Relaxed point defects in Ag2ZnSiTe4 (I-4)

Each is one defect in a periodic cell, named by the atoms that it adds and removes. Nearby atoms may have rearranged, and its site needn't be the most stable one. Unless it was free, the lattice is the bulk crystal's, which may come from another functional.

One interstitial Be atom (Ag24BeSi12Te48Zn12, charge +1, atomic moments summing to 0.6 μB), relaxed in r2SCAN+rVV10:
97
Lattice="-9.4541 -9.4541 -5.9082 -9.4541 9.4541 5.9082 -6.3028 6.3028 -11.8165" pbc="T T T"
Te -14.071 -1.64 -16.254
Ag -15.738 0.025 -14.767
Te -14.095 -4.616 -13.373
Te -20.483 1.739 -13.376
Te -14.126 1.686 -13.238
Zn -9.501 3.205 -11.957
Zn -15.87 3.094 -11.822
Ag -6.34 6.242 -11.804
Ag -12.641 6.279 -11.781
Ag -12.626 -0.049 -11.648
Te -10.813 -4.876 -10.395
Te -17.41 1.551 -10.404
Te -14.412 4.747 -10.363
Te -8.087 4.713 -10.328
Te -20.671 4.815 -10.343
Te -17.196 7.804 -10.323
Te -10.862 7.773 -10.326
Te -14.322 -1.659 -10.21
Te -10.852 1.517 -10.232
Be -12.679 -0.097 -9.069
Ag -12.575 -3.457 -8.886
Si -15.962 0.016 -8.928
Si -9.318 -0.018 -8.878
Ag -6.295 3.129 -8.909
Si -22.081 6.328 -8.894
Si -15.775 6.285 -8.885
Si -9.439 6.283 -8.864
Ag -18.944 9.426 -8.866
Ag -12.624 9.419 -8.916
Ag -19.012 3.188 -8.846
Ag -12.613 3.35 -8.819
Te -11.064 -1.334 -7.548
Te -14.066 1.309 -7.523
Te -10.946 -7.743 -7.418
Te -17.397 -1.476 -7.423
Te -7.885 1.402 -7.379
Te -17.267 4.845 -7.43
Te -20.578 7.726 -7.395
Te -14.245 7.694 -7.445
Te -7.911 7.715 -7.431
Te -17.308 11.153 -7.407
Te -10.925 4.918 -7.344
Ag -9.547 -3.218 -5.977
Ag -15.73 3.073 -5.995
Zn -6.294 6.205 -6.025
Zn -18.914 6.273 -5.969
Ag -9.571 9.382 -6.018
Zn -6.277 -0.065 -5.888
Ag -3.192 3.098 -5.909
Ag -9.408 3.153 -5.9
Zn -12.656 6.297 -5.899
Ag -15.741 9.44 -5.935
Zn -12.611 12.603 -5.919
Zn -12.566 0.082 -5.721
Te -14.033 -1.657 -4.453
Te -7.774 -1.705 -4.472
Te -17.473 1.558 -4.48
Te -14.028 4.588 -4.459
Te -11.212 -4.693 -4.406
Te -4.899 1.6 -4.396
Te -7.687 4.684 -4.394
Te -17.455 7.885 -4.449
Te -11.228 7.908 -4.422
Te -14.019 10.951 -4.435
Te -11.094 1.667 -4.319
Si -12.628 -3.157 -2.97
Si -6.368 -3.219 -2.974
Ag -15.767 -0.045 -2.973
Si -18.866 3.081 -3.001
Ag -15.716 6.234 -2.984
Ag -9.534 6.236 -2.975
Si -12.623 9.434 -2.963
Ag -9.391 -0.059 -2.939
Ag -3.157 -0.009 -2.923
Si -12.617 3.138 -2.929
Si -6.306 3.122 -2.945
Te -4.881 -1.733 -1.552
Te -11.109 -1.737 -1.534
Te -14.154 1.705 -1.517
Te -7.823 1.722 -1.483
Te -11.121 4.549 -1.465
Te -17.409 4.555 -1.548
Te -14.133 7.996 -1.518
Te -11.121 10.839 -1.497
Te -4.827 4.51 -1.427
Ag -12.607 -0.004 -0.023
Zn -15.791 3.133 -0.036
Zn -9.467 3.127 0.009
Zn -3.134 3.098 0.006
Ag -12.643 6.285 0.022
Ag -6.365 6.319 -0.03
Zn -9.521 9.381 0
Te -14.383 4.745 1.49
Te -8.066 4.777 1.495
Te -10.925 7.787 1.536
Si -9.48 6.279 2.961
Te -7.96 7.698 4.403

One interstitial F atom (Ag12FSi6Te24Zn6, charge -1), loosely relaxed in r2SCAN+rVV10:
49
Lattice="-9.4541 3.1514 -5.9082 -3.1514 9.4541 5.9082 3.1514 9.4541 -5.9082" pbc="T T T"
Ag -6.199 12.543 -11.667
Ag -6.419 9.361 -8.742
Te -8.155 7.56 -7.582
Te -4.699 11.191 -7.429
Te -7.949 14.042 -7.417
Zn -6.446 6.432 -6.03
Ag -3.187 9.498 -5.876
Zn -6.321 12.615 -5.921
Ag -9.375 15.864 -5.921
Zn -0.031 12.634 -5.819
Te -7.74 10.949 -4.456
Te -7.654 4.712 -4.379
Te -4.945 7.934 -4.448
Te 1.409 7.943 -4.361
Te -4.911 14.276 -4.427
Te -7.693 17.365 -4.379
Te -1.463 10.992 -4.345
Ag -9.442 6.325 -2.953
Si -6.31 9.469 -2.979
Ag -9.449 12.557 -2.986
Si -6.346 15.766 -2.959
Si -6.287 3.164 -2.93
Ag -3.246 6.344 -2.94
Si -0.031 9.452 -2.938
Ag -3.229 12.64 -2.908
Ag -3.14 18.911 -2.723
Te -7.927 14.398 -1.553
Te -1.537 8.015 -1.507
Te -7.807 8.055 -1.49
Te -11.058 10.882 -1.464
Te -4.849 10.884 -1.484
Te -1.535 14.374 -1.491
Te -4.848 17.167 -1.46
Te -4.795 4.582 -1.43
Te -1.516 1.686 -1.232
Ag 0.047 6.228 -0.094
Ag -6.39 12.737 -0.063
Zn -9.379 9.515 0.044
Zn -3.097 9.51 -0.011
Zn -3.158 15.793 0.021
Ag -6.256 6.382 0.075
Te -1.612 11.094 1.434
Te -1.729 4.833 1.526
Te -4.645 14.24 1.476
Te -4.534 7.901 1.57
Te -7.97 11.125 1.568
F -4.588 11.24 1.678
Si -3.562 12.226 2.631
Si -3.148 6.334 2.977

One interstitial F atom (Ag12FSi6Te24Zn6, charge +1), loosely relaxed in r2SCAN+rVV10:
49
Lattice="-9.4541 3.1514 -5.9082 -3.1514 9.4541 5.9082 3.1514 9.4541 -5.9082" pbc="T T T"
Ag -6.278 15.753 -8.782
Ag -6.352 9.546 -8.713
Te -7.968 7.724 -7.365
Te -7.979 14.061 -7.366
Te -4.356 11.263 -7.342
Zn -6.33 18.876 -5.939
Zn -6.393 6.306 -5.845
Ag -3.049 9.355 -5.801
Zn -6.818 12.505 -5.704
Te -4.427 13.284 -5.398
Te -4.991 8.026 -4.444
Te 1.494 7.96 -4.369
Te -1.29 10.92 -4.431
Te -7.705 4.648 -4.334
Te -7.799 17.431 -4.293
Te -7.992 10.854 -4.197
F -5.649 15 -3.75
Si -6.081 3.184 -3.077
Ag -3.052 6.554 -3.142
Ag -3.116 12.474 -3.086
Si -0.037 15.69 -2.996
Si 0.034 9.435 -2.928
Si -6.347 9.456 -2.87
Ag -9.579 12.74 -2.833
Si -6.451 16.003 -2.729
Te -4.429 4.537 -1.755
Te -1.606 14.278 -1.596
Te -1.437 1.654 -1.549
Te -1.525 8.088 -1.468
Te -11.142 10.799 -1.514
Te -4.78 10.918 -1.519
Te -4.685 17.225 -1.461
Te -7.778 7.96 -1.392
Te -7.854 14.407 -1.4
Ag -6.08 6.103 -0.279
Zn -3.037 3.075 -0.054
Ag -0.115 6.253 -0.028
Zn -3.225 9.456 0.028
Ag -12.522 12.601 0.01
Ag -6.232 12.671 -0.016
Ag -0.024 12.722 0.043
Zn -3.051 15.743 0.023
Te -4.624 7.713 1.433
Te -7.972 11.053 1.358
Te -1.732 4.704 1.529
Te -1.753 11.112 1.462
Te -4.518 14.166 1.489
Ag -6.259 9.463 2.866
Si -3.14 12.618 2.938

One interstitial F atom (Ag12FSi6Te24Zn6, atomic moments summing to 0.6 μB), loosely relaxed in r2SCAN+rVV10:
49
Lattice="-9.4541 3.1514 -5.9082 -3.1514 9.4541 5.9082 3.1514 9.4541 -5.9082" pbc="T T T"
Ag -6.478 9.251 -9.001
Si -3.134 12.502 -8.939
Ag -6.424 15.788 -8.796
Te -4.622 10.904 -7.654
Te -8.045 7.745 -7.329
Te -7.865 13.921 -7.34
Zn -6.097 12.427 -6.078
Zn -6.329 18.854 -5.933
Ag -9.42 9.602 -5.787
Ag -3.139 9.561 -5.753
Zn -6.504 6.351 -5.74
Te -4.099 13.685 -5.124
Te 1.449 7.917 -4.46
Te -7.754 17.199 -4.451
Te -4.97 8.013 -4.402
Te -7.644 11.131 -4.371
Te -7.806 4.634 -4.287
Te -1.284 10.978 -4.348
F -5.755 14.834 -3.431
Ag -3.087 6.466 -3.076
Ag -3.213 18.909 -3.001
Si 0.085 9.409 -2.95
Si -6.333 9.528 -2.929
Ag -3.098 12.506 -2.873
Ag -9.445 12.671 -2.886
Si -6.568 15.964 -2.622
Te -4.585 4.456 -1.773
Te -11.067 10.815 -1.556
Te -1.491 1.644 -1.521
Te -7.821 8.035 -1.529
Te -1.501 8.067 -1.49
Te -4.793 10.908 -1.458
Te -1.519 14.337 -1.522
Te -4.81 17.249 -1.394
Te -7.992 14.422 -1.272
Ag -6.008 6.392 -0.342
Zn -3.108 3.125 -0.071
Ag -0.033 12.519 -0.077
Zn -3.146 9.488 0.021
Ag -12.509 12.566 -0.033
Ag -6.285 12.678 -0.008
Zn -3.147 15.735 -0.015
Te -1.735 4.797 1.443
Te -8.031 11.058 1.363
Te -4.576 7.831 1.479
Te -1.725 11.101 1.534
Te -4.536 14.126 1.501
Si -3.169 6.281 2.903
Si -3.17 12.59 2.977

One interstitial N atom (Ag12NSi6Te24Zn6, charge -3), loosely relaxed in r2SCAN+rVV10:
49
Lattice="-9.4541 3.1514 -5.9082 -3.1514 9.4541 5.9082 3.1514 9.4541 -5.9082" pbc="T T T"
Si -3.193 12.545 -8.858
Ag -6.485 9.322 -8.777
Te -4.754 11.088 -7.47
Te -8.021 14.157 -7.36
Te -7.985 7.602 -7.074
Ag -3.085 9.358 -6.083
Ag 2.955 9.545 -5.964
Zn 0.034 12.383 -6.036
Zn -6.361 12.609 -6.025
Zn -6.345 18.87 -5.884
Zn -6.174 6.228 -5.847
Te -7.706 4.594 -4.454
Te -1.563 11.007 -4.459
Te -4.908 14.221 -4.52
Te -4.821 7.944 -4.377
Te -7.709 11.029 -4.357
Te -7.611 17.231 -4.297
Te 1.363 8.124 -4.244
Ag -9.517 6.262 -3.076
Ag -3.368 12.515 -3.069
Si -6.315 9.43 -2.971
Si -0.089 9.623 -2.959
Ag -3.163 6.266 -2.866
Si -6.169 15.749 -2.923
Ag -9.549 12.513 -2.819
Ag -3.206 18.874 -2.661
Te -1.59 14.263 -1.825
Te -1.48 1.809 -1.667
Te -7.882 8.017 -1.565
Te -4.839 4.499 -1.463
Te -1.561 8.124 -1.502
Te -4.87 10.863 -1.452
Te -7.785 14.304 -1.537
Te -11.229 10.787 -1.422
Te -4.631 16.935 -1.342
Ag -6.289 6.353 -0.033
Ag -0.017 6.463 0.011
Zn -3.19 9.488 0.043
Ag -6.387 12.584 0.088
Ag -0.091 12.817 0.051
Zn -2.675 15.43 0.343
Te -1.769 4.779 1.341
N -1.331 14.429 1.417
Te -4.609 7.867 1.513
Te -1.694 10.994 1.532
Te -8.053 10.993 1.563
Te -4.642 14.085 1.556
Si -2.287 13.393 2.306
Si -3.176 6.249 2.832

One interstitial N atom (Ag12NSi6Te24Zn6, charge -1), loosely relaxed in r2SCAN+rVV10:
49
Lattice="-9.4541 3.1514 -5.9082 -3.1514 9.4541 5.9082 3.1514 9.4541 -5.9082" pbc="T T T"
Ag -6.314 9.517 -8.885
Te -7.951 7.719 -7.547
Te -4.642 11.203 -7.432
Te -7.939 14.001 -7.444
Zn -6.352 6.336 -6.023
Ag -9.436 9.339 -5.937
Zn -6.316 12.584 -5.937
Ag -3.203 9.481 -5.837
Zn -0.152 12.34 -5.69
Te -7.735 10.933 -4.451
Te -4.928 14.304 -4.493
Te -7.745 17.335 -4.475
Te -7.63 4.676 -4.396
Te -4.925 7.878 -4.414
Te 1.388 8.016 -4.426
Te -1.664 10.961 -4.113
Ag -9.547 12.614 -3.115
Si -6.217 3.149 -2.951
Ag -9.465 6.291 -3.006
Ag -3.108 6.252 -3.022
Si -6.337 9.411 -2.984
Si -6.398 15.762 -3.023
Ag -3.209 18.783 -2.957
Si -0.071 9.421 -2.909
Ag -3.402 12.768 -2.783
N -1.559 2.725 -2.53
Te -10.991 10.814 -1.566
Te -7.926 14.317 -1.625
Te -4.945 17.216 -1.565
Te -4.624 4.454 -1.481
Te -7.802 7.958 -1.513
Te -1.539 7.962 -1.46
Te -4.894 10.826 -1.456
Te -1.509 14.414 -1.541
Te -1.778 1.33 -1.142
Zn -3.12 15.957 -0.172
Ag -6.16 6.234 -0.076
Ag 0.021 12.637 -0.084
Ag -6.341 12.73 -0.063
Zn -9.354 9.454 -0.003
Zn -3.128 9.486 -0.031
Ag -12.369 12.508 0.041
Te -4.529 14.329 1.211
Te -1.791 4.706 1.434
Te -1.763 11.173 1.399
Te -4.538 7.843 1.48
Te -7.946 11.106 1.487
Si -3.31 12.742 2.735
Si -3.113 6.291 2.887

One interstitial N atom (Ag12NSi6Te24Zn6, charge +1), loosely relaxed in r2SCAN+rVV10:
49
Lattice="-9.4541 3.1514 -5.9082 -3.1514 9.4541 5.9082 3.1514 9.4541 -5.9082" pbc="T T T"
Ag -6.321 12.587 -11.78
Si -3.238 12.569 -8.802
Ag -6.316 15.727 -8.808
Ag -6.2 9.515 -8.68
Te -7.952 7.724 -7.384
Te -7.956 14.014 -7.344
Te -4.782 11.403 -7.178
Ag -3.249 9.398 -6.096
Zn -6.351 6.275 -5.898
Ag -9.451 9.475 -5.902
Zn 0.09 12.533 -5.88
Zn -6.345 18.866 -5.857
Zn -6.385 12.994 -5.428
Te -1.242 10.685 -4.569
Te -7.748 4.657 -4.37
Te 1.487 7.778 -4.421
Te -4.894 7.92 -4.432
Te -7.702 10.969 -4.392
Te -7.881 17.278 -4.446
N -5.738 14.413 -4.213
Te -3.725 14.453 -4.189
Si -6.502 15.568 -3.164
Si 0.127 9.32 -2.95
Si -6.294 9.435 -2.967
Ag -2.913 12.135 -3.035
Ag -9.525 12.557 -2.969
Ag -3.219 18.872 -2.954
Ag -3.203 6.304 -2.941
Te -4.941 17.055 -1.703
Te -1.683 14.399 -1.65
Te -1.497 1.686 -1.54
Te -4.715 4.463 -1.503
Te -7.822 8.032 -1.478
Te -1.508 8.016 -1.522
Te -11.104 10.837 -1.466
Te -4.81 10.908 -1.504
Te -7.918 14.289 -1.507
Ag -5.849 6.594 -0.316
Ag -0.113 12.688 -0.191
Zn -3.03 9.578 -0.085
Ag -6.373 12.598 0.02
Zn -3.326 15.816 -0.016
Te -1.707 4.769 1.506
Te -4.411 8.001 1.521
Te -8.111 11.074 1.538
Te -1.684 11.168 1.484
Te -4.624 14.106 1.507
Si -3.112 6.33 2.902
Si -3.153 12.619 2.95

One interstitial N atom (Ag12NSi6Te24Zn6, charge -2, atomic moments summing to 0.7 μB), loosely relaxed in r2SCAN+rVV10:
49
Lattice="-9.4541 3.1514 -5.9082 -3.1514 9.4541 5.9082 3.1514 9.4541 -5.9082" pbc="T T T"
Ag -6.485 9.378 -8.914
Si -3.21 12.553 -8.875
Te -4.768 11.096 -7.472
Te -8.026 14.143 -7.346
Te -7.942 7.694 -7.145
Ag -3.09 9.387 -6.068
Zn 0.03 12.37 -6.038
Zn -6.361 12.607 -5.987
Zn -6.204 6.252 -5.852
Zn -6.302 18.88 -5.895
Te -7.731 4.606 -4.465
Te -4.898 14.22 -4.492
Te -4.827 7.951 -4.383
Te -7.715 11.005 -4.363
Te -1.526 10.982 -4.429
Te 1.379 8.157 -4.319
Te -7.599 17.224 -4.335
Ag -9.511 6.26 -3.052
Si -6.313 9.427 -2.963
Ag -3.328 12.512 -3.045
Ag -3.206 6.258 -2.86
Si -0.087 9.578 -2.919
Si -6.172 15.75 -2.911
Ag -9.496 12.535 -2.819
Ag -3.207 18.892 -2.64
Te -1.585 14.283 -1.788
Te -1.471 1.847 -1.689
Te -7.863 8.003 -1.559
Te -4.859 4.476 -1.455
Te -1.572 8.09 -1.483
Te -4.866 10.867 -1.451
Te -7.787 14.322 -1.514
Te -11.185 10.797 -1.433
Te -4.645 16.955 -1.336
Ag -0.155 0.111 -0.14
Ag -6.279 6.348 -0.017
Ag -0.044 6.425 0.038
Zn -3.222 9.466 0.034
Ag -0.142 12.795 0.043
Ag -6.388 12.583 0.088
Zn -2.717 15.438 0.357
Te -1.778 4.746 1.356
N -1.333 14.386 1.42
Te -4.609 7.854 1.546
Te -1.709 10.983 1.536
Te -8.05 11.004 1.573
Te -4.648 14.081 1.569
Si -2.33 13.332 2.315
Si -3.14 6.254 2.847

One interstitial N atom (Ag12NSi6Te24Zn6, atomic moments summing to 0.7 μB), loosely relaxed in r2SCAN+rVV10:
49
Lattice="-9.4541 3.1514 -5.9082 -3.1514 9.4541 5.9082 3.1514 9.4541 -5.9082" pbc="T T T"
Si -3.207 12.589 -8.793
Ag -6.321 15.743 -8.822
Ag -6.223 9.605 -8.647
Te -7.944 7.728 -7.398
Te -7.978 14.034 -7.381
Te -4.755 11.443 -7.153
Ag -3.241 9.389 -6.117
Zn -6.371 6.286 -5.877
Zn -6.338 18.864 -5.853
Ag -9.45 22.032 -5.894
Zn -6.442 13.011 -5.466
Te -1.277 10.727 -4.589
Te -7.752 4.652 -4.363
Te 1.476 7.813 -4.428
Te -4.906 7.937 -4.433
Te -7.696 10.959 -4.387
Te -7.895 17.356 -4.381
N -5.888 14.456 -4.268
Te -3.856 14.398 -4.138
Si -6.555 15.585 -3.169
Ag -3.117 6.33 -3.04
Si 0.101 9.359 -2.985
Ag -2.989 12.101 -3.041
Si -6.304 9.422 -2.937
Ag -9.476 12.565 -2.944
Ag -3.22 18.839 -2.936
Te -4.942 17.019 -1.678
Te -4.665 4.516 -1.582
Te -1.554 14.343 -1.634
Te -1.489 1.686 -1.546
Te -7.827 8.007 -1.458
Te -1.501 8.03 -1.541
Te -11.064 10.843 -1.481
Te -7.928 14.308 -1.462
Te -4.823 10.863 -1.45
Ag -5.939 6.495 -0.244
Ag -0.048 12.686 -0.08
Zn -3.207 15.775 -0.109
Zn -3.09 3.108 -0.019
Ag 0.004 6.332 -0.009
Zn -3.042 9.528 -0.038
Ag -6.369 12.606 0.043
Te -4.539 14.1 1.449
Te -1.7 4.767 1.479
Te -4.422 7.945 1.523
Te -8.104 11.069 1.549
Te -1.666 11.132 1.493
Si -3.095 6.309 2.92
Si -3.133 12.603 2.937

One interstitial Mg atom (Ag12MgSi6Te24Zn6), loosely relaxed in r2SCAN+rVV10:
49
Lattice="-9.4541 3.1514 -5.9082 -3.1514 9.4541 5.9082 3.1514 9.4541 -5.9082" pbc="T T T"
Ag -6.31 15.729 -8.856
Ag -6.205 9.435 -8.776
Te -7.993 7.621 -7.395
Te -4.627 11.24 -7.39
Te -7.971 14 -7.411
Zn -6.264 6.31 -5.956
Ag -9.41 9.389 -5.866
Ag -3.173 9.432 -5.873
Zn -6.317 12.61 -5.903
Zn -0.013 12.36 -5.841
Ag -9.161 21.711 -5.617
Te -7.815 17.274 -4.573
Te -7.647 4.68 -4.379
Te 1.352 7.815 -4.388
Te -4.868 7.894 -4.392
Te -7.693 10.943 -4.407
Te -4.905 14.286 -4.449
Te -1.52 10.919 -4.257
Ag -9.451 12.675 -3.083
Si -6.39 15.798 -3.052
Si -6.221 3.155 -2.965
Ag -3.069 6.303 -3.005
Si -6.29 9.413 -2.964
Si -0.041 9.377 -2.903
Ag -3.279 12.632 -2.879
Te -4.94 17.519 -1.917
Te -10.972 10.842 -1.597
Te -7.835 14.35 -1.584
Te -4.599 4.467 -1.521
Te -7.76 7.945 -1.5
Te -4.819 10.821 -1.456
Te -1.613 14.47 -1.544
Te -1.5 7.963 -1.432
Te -1.548 1.217 -1.054
Zn -3.414 16.161 -0.385
Ag -6.166 6.187 -0.057
Zn -9.381 9.432 -0.077
Ag -0.183 12.502 -0.055
Ag -6.212 12.724 -0.063
Zn -3.104 9.456 -0.017
Te -4.529 14.457 1.158
Te -8.001 11.172 1.365
Te -1.747 4.693 1.459
Te -4.512 7.78 1.462
Mg -1.768 14.177 1.544
Te -1.918 11.107 1.617
Ag -6.122 9.671 2.747
Si -3.078 6.273 2.904
Si -3.715 12.44 3.201

One interstitial Mg atom (Ag12MgSi6Te24Zn6, charge -2), loosely relaxed in r2SCAN+rVV10:
49
Lattice="-9.4541 3.1514 -5.9082 -3.1514 9.4541 5.9082 3.1514 9.4541 -5.9082" pbc="T T T"
Ag -6.132 9.14 -8.414
Te -7.908 14.041 -7.496
Te -4.618 11.234 -7.356
Te -8.173 7.436 -7.298
Zn -6.291 12.726 -5.967
Zn -6.297 6.274 -5.914
Ag -3.068 9.538 -5.774
Zn -0.272 12.53 -5.745
Ag -9.25 21.581 -5.629
Te -7.647 10.975 -4.492
Te -4.854 14.37 -4.454
Te -7.688 4.597 -4.429
Te -4.886 7.926 -4.438
Te -7.732 17.34 -4.443
Te 1.634 7.458 -4.182
Te -1.869 11.341 -4.113
Si 0.039 9.63 -3.425
Ag -9.497 6.31 -3.053
Ag -2.992 6.366 -3.083
Ag -9.373 12.678 -3.137
Si -6.252 3.142 -2.959
Si -6.307 9.431 -2.985
Si -6.283 15.851 -3.013
Ag -3.649 12.783 -2.643
Te -1.38 8.128 -1.722
Te -4.644 4.589 -1.619
Te -7.819 7.962 -1.563
Te -10.949 10.88 -1.641
Te -7.825 14.406 -1.605
Te -1.543 14.413 -1.576
Te -4.812 17.411 -1.641
Te -4.919 10.744 -1.321
Te -1.776 1.234 -0.742
Zn -2.94 9.408 -0.154
Zn -3.162 16.045 -0.156
Ag -6.129 6.326 -0.061
Ag 0.01 6.406 -0.13
Zn -9.379 9.484 -0.068
Ag 0.016 12.58 -0.114
Ag -6.281 12.782 -0.049
Te -4.458 14.275 1.278
Te -1.752 4.803 1.365
Te -7.957 11.135 1.447
Te -4.451 7.895 1.469
Te -1.787 11.102 1.493
Mg -1.626 14.073 1.618
Si -3.082 6.295 2.886
Ag -6.114 9.614 2.919
Si -3.757 12.17 3.216

One interstitial Mg atom (Ag12MgSi6Te24Zn6, charge -1, atomic moments summing to 0.5 μB), loosely relaxed in r2SCAN+rVV10:
49
Lattice="-9.4541 3.1514 -5.9082 -3.1514 9.4541 5.9082 3.1514 9.4541 -5.9082" pbc="T T T"
Ag -6.329 15.707 -8.89
Ag -6.147 9.301 -8.626
Te -4.621 11.246 -7.391
Te -7.973 14.028 -7.402
Te -8.07 7.542 -7.349
Zn -6.265 6.299 -5.955
Ag -9.41 9.447 -5.905
Zn -6.298 12.661 -5.932
Ag -3.149 9.459 -5.837
Zn -0.086 12.373 -5.84
Ag -9.151 21.596 -5.582
Te -4.873 14.311 -4.46
Te -7.806 17.275 -4.54
Te -7.657 4.648 -4.408
Te -4.877 7.897 -4.4
Te -7.666 10.967 -4.435
Te 1.484 7.627 -4.288
Te -1.678 11.107 -4.216
Si -0.033 9.468 -3.062
Ag -9.444 12.698 -3.128
Si -6.345 15.818 -3.064
Si -6.225 3.148 -2.976
Ag -3.02 6.341 -3.032
Si -6.298 9.419 -2.969
Ag -3.423 12.691 -2.809
Te -4.899 17.504 -1.848
Te -4.582 4.49 -1.585
Te -10.961 10.832 -1.65
Te -7.828 14.374 -1.615
Te -1.589 14.445 -1.577
Te -7.783 7.937 -1.53
Te -1.464 8.035 -1.494
Te -4.86 10.803 -1.408
Te -1.593 1.165 -0.948
Zn -3.294 16.167 -0.346
Ag -6.145 6.196 -0.097
Zn -9.4 9.429 -0.077
Ag -0.185 12.51 -0.058
Ag -6.234 12.753 -0.053
Zn -3.079 9.443 -0.041
Te -4.513 14.454 1.133
Te -1.741 4.701 1.405
Te -8 11.157 1.361
Te -4.51 7.788 1.452
Te -1.949 11.117 1.615
Mg -1.751 14.164 1.586
Ag -6.115 9.67 2.771
Si -3.081 6.249 2.873
Si -3.802 12.372 3.239

One interstitial Mg atom (Ag12MgSi6Te24Zn6, charge +1, atomic moments summing to 0.6 μB), relaxed in r2SCAN+rVV10:
49
Lattice="-9.4541 3.1514 -5.9082 -3.1514 9.4541 5.9082 3.1514 9.4541 -5.9082" pbc="T T T"
Ag -6.19 9.567 -8.887
Te -7.934 13.983 -7.463
Te -7.924 7.691 -7.427
Te -4.634 11.246 -7.39
Zn -6.267 6.298 -5.93
Ag -9.44 9.394 -5.887
Ag -3.205 9.461 -5.864
Zn -0.055 12.488 -5.853
Zn -6.331 12.599 -5.906
Ag -9.29 21.899 -5.78
Te 1.35 7.881 -4.466
Te -4.923 14.273 -4.452
Te -7.787 17.271 -4.53
Te -7.682 4.686 -4.397
Te -4.878 7.899 -4.39
Te -7.7 10.926 -4.425
Te -1.495 10.932 -4.316
Si -6.256 3.167 -2.972
Ag -9.443 6.305 -2.957
Ag -3.116 6.293 -2.974
Si -6.299 9.416 -2.958
Ag -9.407 12.609 -3.026
Si -6.392 15.743 -3.013
Si -0.055 9.396 -2.925
Ag -3.29 12.586 -2.944
Te -4.941 17.351 -1.715
Te -11.022 10.858 -1.553
Te -1.607 14.395 -1.572
Te -4.695 4.526 -1.511
Te -7.786 7.979 -1.493
Te -1.514 7.971 -1.46
Te -4.823 10.836 -1.464
Te -7.834 14.316 -1.528
Te -1.599 1.452 -1.245
Zn -3.377 15.956 -0.248
Zn -9.399 9.454 -0.062
Ag -0.081 12.509 -0.116
Ag -6.226 6.241 -0.025
Zn -3.147 9.434 -0.031
Ag -6.256 12.659 -0.005
Te -8.026 11.121 1.439
Te -4.503 14.221 1.403
Mg -1.581 14.237 1.449
Te -1.753 4.724 1.478
Te -4.544 7.798 1.487
Te -1.785 11.061 1.539
Si -3.096 6.302 2.914
Ag -6.256 9.514 2.854
Si -3.369 12.445 3.118

One interstitial S atom (Ag12SSi6Te24Zn6, charge -2), loosely relaxed in r2SCAN+rVV10:
49
Lattice="-9.4541 3.1514 -5.9082 -3.1514 9.4541 5.9082 3.1514 9.4541 -5.9082" pbc="T T T"
Ag -6.348 9.311 -8.853
Ag -6.388 15.667 -8.925
Te -4.69 11.032 -7.585
Te -7.883 7.62 -7.365
Te -7.91 13.824 -7.437
Te -2.367 13.34 -6.234
Zn -6.118 12.501 -5.999
Ag -9.424 3.25 -5.873
Zn -6.368 18.823 -5.862
Zn -6.314 6.26 -5.754
Ag -9.312 9.388 -5.778
Ag -3.172 9.548 -5.832
Te 1.545 7.824 -4.467
Te -1.103 10.781 -4.477
Te -7.678 11.057 -4.385
Te -4.969 14.334 -4.36
Te -7.815 17.176 -4.436
Te -7.618 4.591 -4.255
Te -4.907 7.995 -4.328
Ag -2.995 12.468 -3.258
S -3.99 4.416 -3.241
Si 0.019 9.206 -2.978
Si -6.32 9.511 -2.95
Si -6.4 15.755 -2.888
Ag -3.168 18.935 -2.861
Si -5.882 3.315 -2.824
Ag -9.414 12.581 -2.842
Ag -4.007 6.605 -2.062
Te -1.447 14.291 -1.718
Te -7.894 8.038 -1.57
Te -4.696 10.912 -1.578
Te -1.477 1.848 -1.534
Te -1.494 7.81 -1.467
Te -11.109 10.842 -1.48
Te -7.821 14.324 -1.363
Te -4.829 17.154 -1.435
Zn -3.047 3.964 -1.075
Ag 0.029 12.531 -0.193
Zn -2.971 15.742 -0.169
Ag -6.229 6.5 -0.071
Zn -3.052 9.443 -0.11
Ag -6.208 12.535 0.056
Te -1.78 4.691 1.32
Te -1.569 10.982 1.447
Te -4.255 14.1 1.381
Te -4.504 7.927 1.52
Te -8.044 10.952 1.457
Si -3.051 6.286 2.811
Si -2.991 12.542 2.841

One interstitial S atom (Ag12SSi6Te24Zn6), relaxed in r2SCAN+rVV10:
49
Lattice="-9.4541 3.1514 -5.9082 -3.1514 9.4541 5.9082 3.1514 9.4541 -5.9082" pbc="T T T"
Ag -6.314 9.506 -8.848
Te -7.99 7.73 -7.49
Te -4.653 11.209 -7.411
Te -7.939 14.006 -7.442
Zn -6.351 6.309 -5.999
Zn -6.318 12.597 -5.927
Ag -3.221 9.493 -5.804
Zn -0.163 12.331 -5.667
Ag -9.059 21.726 -5.685
Te -7.723 10.918 -4.465
Te -4.94 14.324 -4.491
Te -7.768 17.359 -4.465
Te -7.641 4.686 -4.359
Te -4.933 7.872 -4.411
Te 1.349 7.995 -4.377
Te -1.701 10.989 -4.088
Ag -9.478 12.622 -3.108
Ag -3.123 6.225 -3.036
Ag -9.468 6.305 -2.982
Si -6.342 9.407 -2.972
Si -6.408 15.786 -3.032
Ag -3.21 18.801 -3.01
Si -6.232 3.138 -2.94
Si -0.104 9.456 -2.89
Ag -3.435 12.797 -2.771
Te -10.946 10.794 -1.622
Te -7.918 14.343 -1.613
Te -1.513 14.435 -1.563
Te -4.979 17.273 -1.587
Te -4.64 4.445 -1.465
Te -7.782 7.938 -1.498
Te -1.581 7.975 -1.478
Te -4.924 10.86 -1.452
Te -1.754 1.075 -0.866
Zn -3.093 16.057 -0.285
Zn -3.172 9.502 -0.062
Ag 0.049 12.686 -0.125
Ag -6.142 6.233 -0.049
Ag -0.04 6.252 -0.015
Zn -9.357 9.42 -0.024
Ag -6.337 12.783 -0.031
Te -4.455 14.408 1.15
Te -1.684 11.147 1.338
Te -1.778 4.691 1.427
Te -4.52 7.857 1.479
Te -7.991 11.116 1.45
Si -3.079 12.828 2.583
Si -3.102 6.285 2.866
S -4.947 12.056 3.133
